Relaxed surfaces of SnP (Cmcm)

Miller indices refer to the conventional cell with roughly a = 3.9 Å, b = 11.8 Å, c = 3.9 Å. A slab's termination, or an adsorbate's site, needn't be the most stable one. Unless it was free, the lattice is the bulk crystal's, which may come from another functional.

A (010) slab (6 P and 6 Sn atoms), relaxed in r2SCAN:
12
Lattice="3.8602 0 0 0 3.8933 0 0 0 29.4286" pbc="T T F"
P 0 2.92 7.089
Sn 1.93 0.973 7.384
Sn 0 2.92 9.75
P 1.93 0.973 10.039
P 1.93 2.92 13.286
Sn 0 0.973 13.485
Sn 1.93 2.92 15.944
P 0 0.973 16.142
P 0 2.92 19.39
Sn 1.93 0.973 19.679
Sn 0 2.92 22.045
P 1.93 0.973 22.34
